Relaxed crystal structures

Eu2HoTaO6 (P21/c), relaxed in r2SCAN:
{"group": "P2_1/c", "cell": {"a": 5.744, "b": 5.872, "c": 9.977, "beta": 124.91}, "sites": [["Eu", "4e", 0.2625, 0.0469, 0.7497], ["Ho", "2a", 0, 0, 0], ["Ta", "2d", 0.5, 0, 0.5], ["O", "4e", 0.1725, 0.0282, 0.2648], ["O", "4e", 0.269, 0.6956, 0.047], ["O", "4e", 0.3598, 0.2226, 0.0517]]}

Ca2CoTaO6 (P21/c), relaxed in r2SCAN:
{"group": "P2_1/c", "cell": {"a": 5.352, "b": 5.415, "c": 9.315, "beta": 125.34}, "sites": [["Ca", "4e", 0.2567, 0.04, 0.7482], ["Co", "2a", 0, 0, 0], ["Ta", "2d", 0.5, 0, 0.5], ["O", "4e", 0.1713, 0.0165, 0.2458], ["O", "4e", 0.2438, 0.7145, 0.038], ["O", "4e", 0.325, 0.2079, 0.0393]]}

CsTaTeO6 (Imma), relaxed in r2SCAN:
{"group": "Imma", "cell": {"a": 7.358, "b": 7.228, "c": 10.317}, "sites": [["Cs", "4e", 0, 0.25, 0.6217], ["Te", "4a", 0, 0, 0], ["Ta", "4c", 0.25, 0.25, 0.25], ["O", "4e", 0, 0.25, 0.9306], ["O", "4e", 0, 0.25, 0.3136], ["O", "16j", 0.185, 0.0557, 0.1222]]}
